Relaxed structures: R3m MoS2(0001) on R-3m GeSb2Te4(0001)

7 cells of MoS2(0001) on 4 of GeSb2Te4(0001), with [1-540] along [1-210]; the film is strained by +1.3% and +1.3% in the plane and −0.4% along its normal. The learned potential PET-MAD placed the film on the substrate, for up to three pairs of terminations. DFT then relaxed up to 6 Å on each side of the interface, with the rest of the substrate held and the rest of the film rigid, and the same atoms of each slab alone.

The strained slab of R3m MoS2(0001) alone (28 Mo and 56 S atoms), relaxed in r2SCAN+rVV10:
84
Lattice="8.5197 0 0 -4.2598 7.3783 0 0 0 34.56" pbc="T T F"
S 4.048 0.714 6.519
S 7.091 1.768 6.519
S 1.614 2.822 6.519
S 4.657 3.876 6.519
S -0.82 4.93 6.519
S 2.222 5.984 6.519
S -3.255 7.038 6.519
Mo 7.7 0.011 8.06
Mo 2.223 1.065 8.06
Mo 5.266 2.119 8.06
Mo -0.211 3.173 8.06
Mo 2.832 4.227 8.06
Mo -2.645 5.281 8.06
Mo 0.397 6.335 8.06
S 4.048 0.714 9.6
S 7.091 1.768 9.6
S 1.614 2.822 9.6
S 4.657 3.876 9.6
S -0.82 4.93 9.6
S 2.223 5.984 9.6
S -3.254 7.038 9.6
S 5.874 0.365 12.651
S 0.397 1.419 12.651
S 3.44 2.473 12.651
S 6.482 3.527 12.651
S 1.005 4.581 12.651
S 4.048 5.635 12.651
S -1.429 6.689 12.651
Mo 4.049 0.717 14.195
Mo 7.092 1.771 14.195
Mo 1.615 2.825 14.195
Mo 4.658 3.879 14.195
Mo -0.819 4.933 14.195
Mo 2.223 5.987 14.195
Mo -3.253 7.041 14.195
S 5.875 0.365 15.74
S 0.399 1.419 15.74
S 3.441 2.473 15.74
S -2.036 3.527 15.74
S 1.007 4.581 15.74
S 4.05 5.635 15.74
S -1.427 6.689 15.74
S 7.699 0.013 18.829
S 2.223 1.067 18.829
S 5.265 2.121 18.829
S -0.212 3.175 18.829
S 2.831 4.229 18.829
S -2.646 5.283 18.829
S 0.397 6.338 18.829
Mo 5.875 0.365 20.373
Mo 0.398 1.419 20.373
Mo 3.44 2.473 20.373
Mo -2.036 3.527 20.373
Mo 1.006 4.581 20.373
Mo 4.049 5.635 20.373
Mo -1.428 6.689 20.373
S 7.701 0.013 21.917
S 2.224 1.067 21.917
S 5.267 2.122 21.917
S -0.21 3.176 21.917
S 2.833 4.23 21.917
S -2.644 5.284 21.917
S 0.398 6.338 21.917
S 4.043 0.716 24.946
S 7.086 1.77 24.946
S 1.609 2.824 24.946
S 4.652 3.878 24.946
S -0.825 4.932 24.946
S 2.217 5.986 24.946
S -3.26 7.04 24.946
Mo 7.696 0.013 26.489
Mo 2.219 1.067 26.489
Mo 5.262 2.121 26.489
Mo -0.215 3.175 26.489
Mo 2.828 4.229 26.489
Mo -2.649 5.283 26.489
Mo 0.394 6.337 26.489
S 4.045 0.716 28.033
S 7.088 1.77 28.033
S 1.611 2.824 28.033
S 4.654 3.878 28.033
S -0.823 4.932 28.033
S 2.219 5.986 28.033
S -3.257 7.04 28.033
